Relaxed structures: amorphous Fe48Co29B18Hf5

A learned potential made each cell by melting and quenching, and DFT then relaxed it at 0 K.

A cell of the glass, with its volume free (B18Co28Fe47Hf5), relaxed in r2SCAN:
98
Lattice="10.2081 0 0 0 10.2081 0 0 0 10.2081" pbc="T T T"
Fe 2.387 5.889 0.136
Fe 3.077 0.565 0.287
Fe 8.619 3.74 0.313
B 1.168 1.835 0.356
Hf 5.244 9.317 0.468
Co 4.81 2.018 0.685
Fe 6.14 6.608 0.68
Co 7.8 9.035 0.658
Fe 7.601 1.349 0.796
Fe 10.129 8.352 0.852
Fe 1 3.774 0.973
Fe 6.275 3.762 1.245
Fe 10.182 5.977 1.205
Fe 0.99 0.083 1.267
Co 3.774 4.231 1.67
Co 3.973 6.881 1.654
B 1.769 7.25 1.676
Fe 9.848 2.047 2.045
Fe 7.776 5.474 2.015
B 6.04 1.201 2.07
Fe 2.575 2.187 2.144
B 9.533 4.157 2.21
Fe 2.698 9.067 2.197
B 6.952 9.908 2.39
Co 1.797 5.306 2.517
Fe 8.439 7.647 2.489
Co 9.183 10.071 2.542
Fe 6.111 7.878 2.74
Fe 4.428 0.281 2.978
Co 5.52 5.327 2.997
Co 5.202 2.681 3.194
Fe 0.559 8.12 3.249
B 4.221 8.38 3.311
Co 1.325 0.532 3.59
Fe 0.783 3.42 3.642
Fe 9.547 5.658 3.614
Fe 2.621 7.053 3.748
Fe 7.046 1.109 3.973
Hf 7.698 3.699 4.026
Co 7.879 9.054 4.239
Co 3.136 1.742 4.461
Hf 3.427 4.312 4.538
Co 7.207 6.56 4.633
B 5.14 1.153 4.744
Fe 4.689 6.872 4.723
Fe 5.615 9.139 4.817
Fe 9.807 1.696 4.853
Co 1.176 5.673 4.882
Fe 2.763 9.113 4.897
Co 10.167 9.571 5.123
B 5.706 5.039 5.156
Co 9.4 7.422 5.277
B 1.236 7.705 5.33
B 8.313 0.375 5.528
B 1.528 2.72 5.53
B 8.71 5.567 5.546
Fe 5.547 2.884 5.754
Fe 9.894 3.98 5.85
Co 4.105 0.318 6.239
Co 1.623 0.701 6.222
B 4.296 8.338 6.278
Fe 2.938 6.793 6.446
Fe 6.467 0.732 6.455
Fe 7.115 4.652 6.515
Co 8.152 2.304 6.563
Co 7.742 8.822 6.625
Fe 3.271 2.439 6.807
Fe 5.9 6.882 6.753
Fe 1.979 4.393 6.915
Fe 0.506 6.299 6.974
Co 4.559 4.806 7.139
Co 0.871 8.657 7.195
Fe 9.479 0.358 7.319
Fe 8.391 6.657 7.417
Fe 0.537 2.455 7.458
Co 5.508 9.144 7.648
Fe 3.081 9.129 7.883
Fe 8.842 4.241 8.074
B 3.055 5.438 8.37
B 2.211 7.004 8.424
Fe 4.484 0.922 8.498
Hf 6.258 2.891 8.609
Co 1.632 0.639 8.71
B 8.739 2.243 8.704
Co 6.64 5.489 8.744
Fe 7.297 0.32 8.768
Fe 4.347 7.131 8.844
Co 8.941 8.727 8.782
Co 6.8 7.886 8.913
Fe 0.672 4.847 9.011
Co 0.353 7.123 9.118
B 0.625 9.228 9.247
Hf 2.83 3.123 9.323
B 0.095 2.811 9.494
Fe 9.617 0.764 9.855
Fe 4.675 4.915 9.862
Co 8.437 6.525 10.018
Fe 2.411 8.353 10.125

A cell of the glass, with its volume free (B18Co30Fe49Hf5), relaxed in r2SCAN:
102
Lattice="10.3652 0 0 0 10.3652 0 0 0 10.3652" pbc="T T T"
Fe 0.584 7.174 0.08
Co 2.935 7.579 0.153
Co 5.28 8.175 0.163
Fe 9.313 1.034 0.463
Co 7.035 2.015 0.469
Fe 5.634 0.091 0.649
Co 4.955 5.813 0.643
Fe 3.396 0.945 0.847
Fe 2.492 5.146 0.879
Co 0.441 3.244 1.042
Fe 4.661 3.443 1.091
Co 8.564 4.023 1.117
Fe 9.802 9.121 1.106
B 3.849 9.282 1.21
Co 1.051 1.003 1.586
Hf 7.305 7.48 1.62
Fe 10.264 5.531 1.68
Fe 1.831 8.964 1.951
Co 4.092 7.369 2.139
Fe 2.671 2.749 2.206
Co 7.716 10.22 2.203
B 0.145 7.461 2.431
Co 5.532 1.701 2.482
B 9.677 0.416 2.655
Fe 8.191 2.103 2.696
Hf 6.565 4.627 2.657
Co 5.346 9.25 2.716
Fe 2.041 6.631 2.773
Fe 3.509 0.348 3.169
Co 1.309 4.36 3.234
Fe 3.744 4.914 3.217
Co 8.757 6.538 3.356
Fe 0.201 2.209 3.474
Fe 9.245 4.201 3.506
Fe 9.521 8.828 3.516
B 4.762 3.188 3.657
B 1.065 8.306 3.779
Fe 1.106 0.022 3.892
Fe 5.196 7.155 4.079
Co 7.179 8.577 4.114
Co 6.495 0.468 4.181
B 7.07 6.55 4.35
Fe 2.456 2.463 4.504
Fe 2.955 8.377 4.482
Fe 6.797 2.788 4.64
B 3.347 6.311 4.763
Hf 0.339 6.295 4.875
Fe 5.674 4.996 5.011
Hf 8.871 0.412 5.101
Co 4.698 1.607 5.097
B 8.692 3.145 5.278
B 4.059 3.601 5.26
Co 2.347 4.707 5.417
Co 8.07 5.2 5.47
Co 5.208 9.41 5.48
Fe 2.898 0.285 5.583
Fe 0.293 3.621 5.573
Fe 8.64 7.782 5.697
B 4.261 7.306 5.909
Co 0.815 1.398 5.966
Fe 0.87 8.927 6.017
Fe 6.32 7.282 6.461
B 7.436 3.431 6.557
Fe 2.322 6.819 6.607
Fe 6.547 0.965 6.668
Co 5.321 3.135 6.825
Fe 4.254 5.265 6.809
Fe 3.583 8.869 7.027
B 9.357 9.208 7.005
Co 9.084 2.226 7.061
B 1.065 5.126 7.081
B 10.113 0.366 7.307
Hf 2.631 2.933 7.325
B 8.164 6.341 7.31
Fe 9.367 4.583 7.373
Co 4.375 0.766 7.492
Co 6.642 5.047 7.637
Fe 1.876 0.117 7.747
Fe 10.296 6.931 7.709
Co 8.138 8.155 8.09
Co 5.971 9.231 8.171
Co 6.926 2.7 8.443
Co 4.367 7.077 8.369
Fe 8.289 0.55 8.457
Fe 1.866 8.183 8.537
Fe 2.353 5.726 8.793
Co 0.527 1.691 8.882
B 6.267 0.729 9.003
Fe 10.073 9.341 8.973
B 2.861 1.209 9.144
Fe 4.493 4.513 9.088
Fe 6.615 6.816 9.232
Fe 3.881 9.691 9.324
Fe 4.757 2.122 9.405
Fe 8.978 3.036 9.442
Co 0.479 4.576 9.372
Fe 8.793 5.796 9.514
B 8.918 7.857 9.958
Fe 2.415 3.029 10.089
Fe 6.709 4.401 10.143
Fe 7.573 9.441 10.149
Fe 1.613 10 10.18

A cell of the glass, with its volume free (B18Co28Fe47Hf5), relaxed in r2SCAN:
98
Lattice="10.2096 0 0 0 10.2096 0 0 0 10.2096" pbc="T T T"
B 6.311 4.074 0.158
Fe 3.054 2.491 0.255
B 7.888 9.122 0.327
Fe 9.281 0.613 0.424
Hf 1.76 9.77 0.492
Fe 9.669 4.757 0.565
Fe 8.35 6.941 0.622
Fe 5.848 8.394 0.59
Fe 4.433 0.282 0.827
Fe 8.039 2.85 0.947
Co 5.447 2.601 1.127
Fe 0.634 2.265 1.239
B 4.48 6.963 1.249
Co 6.909 0.548 1.345
Co 4.261 4.912 1.266
Fe 1.674 4.466 1.524
B 0.369 6.429 1.624
Fe 9.75 8.68 1.702
Fe 2.392 6.768 1.876
Hf 6.892 5.113 2.193
Fe 3.761 8.732 2.296
B 0.381 0.343 2.375
Fe 7.401 8.36 2.406
Co 3.336 3.082 2.541
B 5.703 9.49 2.461
Co 8.793 1.05 2.74
Fe 2.391 1.053 2.714
Co 9.463 3.641 2.705
Fe 8.98 6.496 2.842
Co 4.754 0.82 3.216
B 0.231 1.948 3.222
B 5.128 2.701 3.161
B 2.992 5.097 3.204
Fe 4.689 6.612 3.177
B 0.573 7.368 3.201
Fe 1.589 9.067 3.178
Co 7.06 2.642 3.261
Fe 0.898 5.381 3.552
Co 9.448 8.981 3.94
Fe 4.823 4.434 4.001
Fe 1.443 3.201 4.168
Hf 7.163 0.027 4.411
Fe 2.547 7.173 4.397
Co 5.12 8.607 4.417
Fe 8.797 4.8 4.543
Co 3.16 9.863 4.594
Fe 0.772 0.715 4.687
Hf 7.125 6.949 4.752
Fe 8.803 2.356 4.967
Co 3.424 2.171 5.086
Co 10.045 6.869 5.134
Fe 5.763 2.232 5.214
Fe 6.735 4.378 5.428
Co 2.648 4.901 5.378
Co 4.643 6.3 5.511
B 8.766 8.387 5.721
Fe 1.05 8.793 5.809
Fe 0.389 4.486 6.054
Co 9.205 0.088 6.197
Fe 4.544 4.1 6.44
B 5.413 7.882 6.371
Co 3.365 8.232 6.387
Co 4.943 10.061 6.441
Co 0.357 2.228 6.526
Fe 2.428 0.553 6.638
Fe 7.093 8.885 6.824
Co 7.055 1.26 6.867
Fe 8.687 6.056 6.95
Fe 8.34 3.612 7.079
Fe 1.366 6.455 7.117
B 6.295 3.351 7.252
Fe 6.197 5.891 7.405
B 8.921 1.615 7.498
Fe 4.765 1.899 7.517
Co 9.702 8.198 7.467
Hf 2.359 3.216 7.7
Fe 3.717 6.098 7.757
Co 0.552 0.404 8.214
Fe 1.964 8.567 8.218
Fe 0.105 4.733 8.442
Fe 4.889 8.299 8.376
Co 8.332 10.178 8.568
Co 3.35 0.403 8.816
Fe 7.426 7.73 8.811
B 9.294 6.566 8.924
Fe 6.019 0.034 8.952
Fe 4.855 3.914 8.951
Fe 6.956 2.389 9.069
Co 9.606 2.542 9.149
Fe 7.777 4.953 9.204
B 1.334 1.741 9.504
B 4.857 1.738 9.584
Co 2.643 5.12 9.591
Co 9.768 8.598 9.627
B 1.184 3.488 9.841
Fe 5.56 6.123 9.822
Co 0.926 6.78 9.9
Fe 3.33 7.573 9.967

A cell of the glass, with its volume free (B18Co30Fe49Hf5), relaxed in r2SCAN:
102
Lattice="10.3414 0 0 0 10.3414 0 0 0 10.3414" pbc="T T T"
B 8.406 1.785 0.25
B 2.621 5.28 0.252
Fe 8.338 9.751 0.37
Fe 4.697 5.24 0.475
Co 2.814 3.247 0.635
Co 9.332 5.423 0.642
B 0.759 2.967 0.75
Co 7.199 3.368 0.773
Fe 10.155 1.066 0.92
B 5.877 1.694 0.901
Fe 5.942 9.7 0.921
Fe 2.3 0.873 0.951
Co 1.391 9.094 1.411
Fe 7.701 7.374 1.541
Co 1.027 4.862 1.615
Fe 5.174 7.282 1.58
Fe 2.678 6.856 1.669
B 7.742 5.11 1.848
Fe 9.331 3.31 2.042
Fe 0.022 7.209 2.027
Fe 7.528 1.179 2.113
Fe 5.061 3.22 2.089
Co 4.592 0.82 2.252
B 7.502 9.38 2.357
B 3.236 2.241 2.481
B 4.773 5.348 2.537
Co 3.623 9.041 2.456
Fe 9.543 9.449 2.487
B 0.841 0.369 2.609
Fe 1.29 2.495 2.629
Fe 2.996 4.332 2.912
Fe 7.18 3.725 3.307
Fe 9.242 5.517 3.334
Fe 6.502 6.184 3.352
Fe 5.801 8.917 3.403
Co 9.672 1.396 3.501
Co 2.503 0.542 3.628
B 0.561 4.105 3.63
Co 1.473 5.979 3.708
Co 3.886 6.752 3.734
Co 1.67 8.4 3.687
Fe 8.236 7.89 3.827
Co 5.896 1.544 3.986
B 4.396 0.105 4.186
B 7.924 1.991 4.151
Co 5.17 4.317 4.29
Fe 7.708 10.281 4.355
Fe 3.756 2.336 4.717
Fe 0.174 9.994 4.719
Fe 9.156 3.481 4.768
Fe 10.27 7.38 4.851
Fe 1.034 2.368 5.111
Fe 3.62 8.756 5.124
Fe 2.925 4.604 5.394
Co 6.454 7.889 5.444
Fe 0.4 5.03 5.644
Fe 6.757 2.705 5.722
Hf 7.872 5.519 5.737
Fe 4.975 6.2 5.702
Fe 2.324 6.867 5.825
B 1.438 8.749 5.856
Co 5.422 10.07 5.927
Fe 2.493 0.415 6.053
Fe 9.148 1.397 6.068
Fe 8.551 8.889 6.075
Fe 5.017 4.06 6.751
Co 7.25 0.703 7.107
B 0.724 1.528 7.118
B 6.687 8.916 7.129
Fe 2.28 2.961 7.169
Co 0.321 9.953 7.179
B 3.698 5.79 7.287
Fe 10.152 3.423 7.395
B 3.882 9.68 7.402
Hf 4.756 1.662 7.506
Hf 10.217 7.447 7.503
Fe 4.752 7.805 7.456
Fe 1.657 5.555 7.663
Co 2.289 8.437 7.713
Fe 7.379 6.987 7.794
Hf 7.455 3.342 8.177
Co 2.51 0.497 8.449
Co 5.521 5.635 8.379
Co 8.292 9.304 8.406
Co 9.249 5.412 8.505
Fe 9.255 1.145 8.649
Co 5.649 9.777 8.581
Co 3.447 4.235 8.732
B 3.146 2.287 9.234
Co 3.385 6.577 9.214
Fe 1.045 1.971 9.25
Fe 1.06 4.446 9.532
Co 6.847 1.119 9.627
Fe 0.493 9.487 9.588
Fe 5.241 3.215 9.743
Fe 6.222 7.761 9.719
Co 9.44 3.305 9.893
Co 8.96 7.523 9.865
Fe 7.159 5.489 10.039
Fe 1.093 6.952 10.005
Hf 3.486 8.937 10.038
Co 4.388 1.027 10.122
